Relaxed structures from a DFT study of the reaction H* + H* → H2(g) (recombinative desorption) at neighbouring atoms of two dimers in one row (Ge-H and Ge-H) on otherwise clean Ge(001)-2×1, strained by +1.5% in its plane

They can include metastable forms and reference structures, such as a clean host or a free molecule. Learned potentials proposed many of the starting structures, and made any amorphous part.

A slab (Ge112H34), relaxed in r2SCAN+rVV10 with the first 64 atoms held:
146
Lattice="16.241 0 0 0 16.241 0 0 0 22.5" pbc="T T F"
H 2.03 0.848 6
H 6.09 0.848 6
H 10.151 0.848 6
H 14.211 0.848 6
H 2.03 3.212 6
H 6.09 3.212 6
H 10.151 3.212 6
H 14.211 3.212 6
H 2.03 4.908 6
H 6.09 4.908 6
H 10.151 4.908 6
H 14.211 4.908 6
H 2.03 7.272 6
H 6.09 7.272 6
H 10.151 7.272 6
H 14.211 7.272 6
H 2.03 8.969 6
H 6.09 8.969 6
H 10.151 8.969 6
H 14.211 8.969 6
H 2.03 11.333 6
H 6.09 11.333 6
H 10.151 11.333 6
H 14.211 11.333 6
H 2.03 13.029 6
H 6.09 13.029 6
H 10.151 13.029 6
H 14.211 13.029 6
H 2.03 15.393 6
H 6.09 15.393 6
H 10.151 15.393 6
H 14.211 15.393 6
Ge 2.03 2.03 6.987
Ge 6.09 2.03 6.987
Ge 10.151 2.03 6.987
Ge 14.211 2.03 6.987
Ge 2.03 6.09 6.987
Ge 6.09 6.09 6.987
Ge 10.151 6.09 6.987
Ge 14.211 6.09 6.987
Ge 2.03 10.151 6.987
Ge 6.09 10.151 6.987
Ge 10.151 10.151 6.987
Ge 14.211 10.151 6.987
Ge 2.03 14.211 6.987
Ge 6.09 14.211 6.987
Ge 10.151 14.211 6.987
Ge 14.211 14.211 6.987
Ge 0 2.03 8.387
Ge 4.06 2.03 8.387
Ge 8.12 2.03 8.387
Ge 12.181 2.03 8.387
Ge 0 6.09 8.387
Ge 4.06 6.09 8.387
Ge 8.12 6.09 8.387
Ge 12.181 6.09 8.387
Ge 0 10.151 8.387
Ge 4.06 10.151 8.387
Ge 8.12 10.151 8.387
Ge 12.181 10.151 8.387
Ge 0 14.211 8.387
Ge 4.06 14.211 8.387
Ge 8.12 14.211 8.387
Ge 12.181 14.211 8.387
Ge 4.118 0.002 9.772
Ge 8.102 -0.001 9.779
Ge 12.244 -0.001 9.776
Ge 16.227 0.002 9.78
Ge 4.076 4.061 9.788
Ge 8.06 4.06 9.784
Ge 12.19 4.056 9.785
Ge 16.173 4.061 9.779
Ge 4.127 8.119 9.777
Ge 8.112 8.124 9.792
Ge 12.24 8.122 9.782
Ge 16.229 8.12 9.784
Ge 4.073 12.18 9.783
Ge 8.06 12.18 9.775
Ge 12.202 12.181 9.777
Ge 16.178 12.18 9.777
Ge 2.064 0.003 11.078
Ge 10.182 0.007 11.073
Ge 1.991 4.063 11.079
Ge 10.118 4.068 11.09
Ge 2.07 8.119 11.078
Ge 10.193 8.109 11.104
Ge 1.993 12.179 11.08
Ge 10.126 12.163 11.067
Ge 6.109 0.014 11.265
Ge 14.24 0.008 11.271
Ge 6.066 4.075 11.284
Ge 14.178 4.065 11.276
Ge 6.115 8.109 11.277
Ge 14.239 8.111 11.271
Ge 6.067 12.171 11.272
Ge 14.184 12.176 11.274
Ge 2.026 14.212 12.446
Ge 10.148 14.2 12.414
Ge 2.027 2.032 12.451
Ge 10.156 2.023 12.457
Ge 2.028 6.091 12.456
Ge 10.118 6.078 12.472
Ge 2.027 10.149 12.452
Ge 10.118 10.164 12.457
Ge 6.081 2.037 12.722
Ge 14.207 2.034 12.724
Ge 14.187 6.089 12.733
Ge 6.079 10.141 12.72
Ge 14.208 10.14 12.718
Ge 6.053 14.218 12.694
Ge 14.222 14.216 12.71
Ge 6.115 6.095 12.754
Ge 3.957 1.914 14.041
Ge 12.083 1.924 14.047
Ge 0.092 2.158 14.04
Ge 8.203 2.199 14.043
Ge 0.083 5.963 14.037
Ge 3.969 6.221 14.04
Ge 3.959 10.019 14.044
Ge 12.082 9.958 14.03
Ge 8.212 10.082 14.007
Ge 0.091 10.267 14.036
Ge 0.097 14.088 14.037
Ge 8.191 14.213 13.968
Ge 3.95 14.338 14.044
Ge 12.084 14.357 13.999
Ge 8.252 6.042 14.057
Ge 12.061 6.232 14.051
Ge 0.991 0.004 14.809
Ge 9.141 0.074 14.823
Ge 3.061 4.071 14.811
Ge 11.162 4.081 14.799
Ge 0.988 8.113 14.812
Ge 3.06 12.176 14.807
Ge 11.363 12.156 14.789
Ge 8.879 12.163 15.152
Ge 8.951 8.09 15.267
Ge 3.393 0.007 15.628
Ge 11.543 0 15.621
Ge 0.658 4.063 15.625
Ge 8.775 4.102 15.605
Ge 3.389 8.117 15.632
Ge 0.657 12.177 15.62
Ge 11.503 8.11 15.674
H 8.255 8.13 16.646
H 8.569 12.221 16.658

A slab (Ge112H36), relaxed in r2SCAN+rVV10 with the first 64 atoms held:
148
Lattice="16.241 0 0 0 16.241 0 0 0 25" pbc="T T F"
H 2.03 0.848 6
H 6.09 0.848 6
H 10.151 0.848 6
H 14.211 0.848 6
H 2.03 3.212 6
H 6.09 3.212 6
H 10.151 3.212 6
H 14.211 3.212 6
H 2.03 4.908 6
H 6.09 4.908 6
H 10.151 4.908 6
H 14.211 4.908 6
H 2.03 7.272 6
H 6.09 7.272 6
H 10.151 7.272 6
H 14.211 7.272 6
H 2.03 8.969 6
H 6.09 8.969 6
H 10.151 8.969 6
H 14.211 8.969 6
H 2.03 11.333 6
H 6.09 11.333 6
H 10.151 11.333 6
H 14.211 11.333 6
H 2.03 13.029 6
H 6.09 13.029 6
H 10.151 13.029 6
H 14.211 13.029 6
H 2.03 15.393 6
H 6.09 15.393 6
H 10.151 15.393 6
H 14.211 15.393 6
Ge 2.03 2.03 6.987
Ge 6.09 2.03 6.987
Ge 10.151 2.03 6.987
Ge 14.211 2.03 6.987
Ge 2.03 6.09 6.987
Ge 6.09 6.09 6.987
Ge 10.151 6.09 6.987
Ge 14.211 6.09 6.987
Ge 2.03 10.151 6.987
Ge 6.09 10.151 6.987
Ge 10.151 10.151 6.987
Ge 14.211 10.151 6.987
Ge 2.03 14.211 6.987
Ge 6.09 14.211 6.987
Ge 10.151 14.211 6.987
Ge 14.211 14.211 6.987
Ge 0 2.03 8.387
Ge 4.06 2.03 8.387
Ge 8.12 2.03 8.387
Ge 12.181 2.03 8.387
Ge 0 6.09 8.387
Ge 4.06 6.09 8.387
Ge 8.12 6.09 8.387
Ge 12.181 6.09 8.387
Ge 0 10.151 8.387
Ge 4.06 10.151 8.387
Ge 8.12 10.151 8.387
Ge 12.181 10.151 8.387
Ge 0 14.211 8.387
Ge 4.06 14.211 8.387
Ge 8.12 14.211 8.387
Ge 12.181 14.211 8.387
Ge 4.121 0.001 9.776
Ge 8.107 0.004 9.78
Ge 12.24 0.001 9.78
Ge 16.222 0 9.788
Ge 4.079 4.061 9.787
Ge 8.061 4.059 9.781
Ge 12.194 4.056 9.781
Ge 16.18 4.059 9.776
Ge 4.123 8.12 9.779
Ge 8.1 8.118 9.777
Ge 12.228 8.12 9.778
Ge 16.225 8.121 9.786
Ge 4.076 12.18 9.786
Ge 8.073 12.181 9.778
Ge 12.201 12.183 9.777
Ge 16.178 12.182 9.778
Ge 2.065 0.001 11.08
Ge 10.179 -0.001 11.082
Ge 1.995 4.061 11.079
Ge 10.121 4.059 11.084
Ge 2.066 8.121 11.083
Ge 10.167 8.121 11.079
Ge 1.994 12.18 11.081
Ge 10.134 12.178 11.079
Ge 6.117 0.007 11.269
Ge 6.07 4.068 11.284
Ge 14.184 4.055 11.269
Ge 6.117 8.114 11.275
Ge 14.226 8.126 11.27
Ge 6.075 12.175 11.27
Ge 14.184 12.187 11.275
Ge 14.231 16.234 11.284
Ge 10.115 6.085 12.432
Ge 10.15 10.15 12.421
Ge 10.186 14.215 12.429
Ge 2.03 2.032 12.451
Ge 10.152 2.028 12.463
Ge 2.03 6.089 12.453
Ge 2.029 10.151 12.456
Ge 2.029 14.212 12.453
Ge 6.087 2.032 12.727
Ge 14.214 2.03 12.727
Ge 6.108 6.092 12.744
Ge 14.222 6.089 12.708
Ge 6.092 10.149 12.719
Ge 14.208 10.153 12.72
Ge 6.079 14.212 12.706
Ge 14.192 14.21 12.743
Ge 3.961 1.909 14.042
Ge 0.099 2.153 14.043
Ge 0.097 5.964 14.045
Ge 8.255 6.006 14.035
Ge 12.073 6.116 13.98
Ge 3.968 6.218 14.04
Ge 3.967 10.025 14.044
Ge 8.251 10.148 13.975
Ge 12.049 10.155 13.975
Ge 0.092 10.276 14.045
Ge 0.091 14.084 14.04
Ge 8.229 14.188 13.976
Ge 3.963 14.337 14.044
Ge 12.045 14.297 14.034
Ge 12.092 1.889 14.055
Ge 8.209 2.175 14.055
Ge 9.17 0.052 14.828
Ge 11.132 4.012 14.831
Ge 3.065 4.066 14.814
Ge 0.993 8.122 14.813
Ge 3.068 12.18 14.814
Ge 0.995 16.236 14.811
Ge 8.865 8.099 15.204
Ge 11.366 8.133 15.217
Ge 8.934 12.172 15.215
Ge 11.435 12.205 15.202
Ge 3.397 0.003 15.629
Ge 0.662 4.057 15.632
Ge 8.745 4.089 15.623
Ge 3.394 8.119 15.629
Ge 0.664 12.182 15.629
Ge 11.558 16.214 15.621
H 8.387 8.138 16.668
H 11.908 8.11 16.658
H 8.394 12.195 16.656
H 11.911 12.166 16.665

A slab (Ge112H34), relaxed in r2SCAN+rVV10 with the first 64 atoms held:
146
Lattice="16.241 0 0 0 16.241 0 0 0 25" pbc="T T F"
H 2.03 0.848 6
H 6.09 0.848 6
H 10.151 0.848 6
H 14.211 0.848 6
H 2.03 3.212 6
H 6.09 3.212 6
H 10.151 3.212 6
H 14.211 3.212 6
H 2.03 4.908 6
H 6.09 4.908 6
H 10.151 4.908 6
H 14.211 4.908 6
H 2.03 7.272 6
H 6.09 7.272 6
H 10.151 7.272 6
H 14.211 7.272 6
H 2.03 8.969 6
H 6.09 8.969 6
H 10.151 8.969 6
H 14.211 8.969 6
H 2.03 11.333 6
H 6.09 11.333 6
H 10.151 11.333 6
H 14.211 11.333 6
H 2.03 13.029 6
H 6.09 13.029 6
H 10.151 13.029 6
H 14.211 13.029 6
H 2.03 15.393 6
H 6.09 15.393 6
H 10.151 15.393 6
H 14.211 15.393 6
Ge 2.03 2.03 6.987
Ge 6.09 2.03 6.987
Ge 10.151 2.03 6.987
Ge 14.211 2.03 6.987
Ge 2.03 6.09 6.987
Ge 6.09 6.09 6.987
Ge 10.151 6.09 6.987
Ge 14.211 6.09 6.987
Ge 2.03 10.151 6.987
Ge 6.09 10.151 6.987
Ge 10.151 10.151 6.987
Ge 14.211 10.151 6.987
Ge 2.03 14.211 6.987
Ge 6.09 14.211 6.987
Ge 10.151 14.211 6.987
Ge 14.211 14.211 6.987
Ge 0 2.03 8.387
Ge 4.06 2.03 8.387
Ge 8.12 2.03 8.387
Ge 12.181 2.03 8.387
Ge 0 6.09 8.387
Ge 4.06 6.09 8.387
Ge 8.12 6.09 8.387
Ge 12.181 6.09 8.387
Ge 0 10.151 8.387
Ge 4.06 10.151 8.387
Ge 8.12 10.151 8.387
Ge 12.181 10.151 8.387
Ge 0 14.211 8.387
Ge 4.06 14.211 8.387
Ge 8.12 14.211 8.387
Ge 12.181 14.211 8.387
Ge 4.117 0.002 9.773
Ge 8.101 -0.001 9.779
Ge 12.243 -0.001 9.776
Ge 16.226 0.002 9.78
Ge 4.076 4.062 9.788
Ge 8.061 4.06 9.784
Ge 12.19 4.056 9.785
Ge 16.173 4.061 9.779
Ge 4.127 8.119 9.777
Ge 8.113 8.123 9.792
Ge 12.239 8.122 9.782
Ge 16.23 8.12 9.784
Ge 4.074 12.179 9.784
Ge 8.063 12.18 9.776
Ge 12.202 12.181 9.777
Ge 16.178 12.18 9.777
Ge 2.063 0.003 11.078
Ge 10.18 0.001 11.072
Ge 1.99 4.063 11.08
Ge 10.118 4.059 11.092
Ge 2.07 8.119 11.078
Ge 10.193 8.107 11.105
Ge 1.994 12.179 11.08
Ge 10.128 12.164 11.069
Ge 6.108 0.014 11.264
Ge 14.239 0.008 11.271
Ge 6.066 4.074 11.284
Ge 14.177 4.064 11.277
Ge 6.116 8.11 11.276
Ge 14.239 8.113 11.27
Ge 6.068 12.173 11.272
Ge 14.184 12.178 11.275
Ge 2.026 14.212 12.446
Ge 10.151 14.199 12.416
Ge 2.026 2.031 12.451
Ge 10.154 2.013 12.458
Ge 2.028 6.091 12.456
Ge 10.117 6.071 12.473
Ge 2.027 10.149 12.452
Ge 10.122 10.164 12.457
Ge 6.081 2.037 12.723
Ge 14.204 2.034 12.724
Ge 14.189 6.091 12.732
Ge 6.079 10.141 12.719
Ge 14.21 10.141 12.717
Ge 6.054 14.219 12.695
Ge 14.221 14.218 12.711
Ge 6.113 6.095 12.753
Ge 3.956 1.914 14.04
Ge 12.079 1.925 14.045
Ge 0.089 2.159 14.04
Ge 8.202 2.198 14.043
Ge 0.084 5.965 14.037
Ge 3.968 6.222 14.042
Ge 3.959 10.021 14.044
Ge 12.084 9.968 14.031
Ge 8.214 10.087 14.005
Ge 0.091 10.269 14.036
Ge 0.097 14.09 14.037
Ge 8.192 14.216 13.969
Ge 3.95 14.34 14.043
Ge 12.085 14.362 14.004
Ge 8.25 6.039 14.057
Ge 12.062 6.237 14.053
Ge 0.99 0.006 14.81
Ge 9.14 0.076 14.829
Ge 3.061 4.072 14.811
Ge 11.159 4.088 14.793
Ge 0.989 8.115 14.812
Ge 3.061 12.177 14.807
Ge 11.363 12.162 14.792
Ge 8.879 12.167 15.154
Ge 8.946 8.091 15.263
Ge 3.393 0.008 15.629
Ge 11.543 0.006 15.629
Ge 0.658 4.064 15.624
Ge 8.776 4.101 15.605
Ge 3.39 8.119 15.632
Ge 0.658 12.179 15.62
Ge 11.5 8.116 15.672
H 8.244 8.129 16.64
H 8.572 12.223 16.661
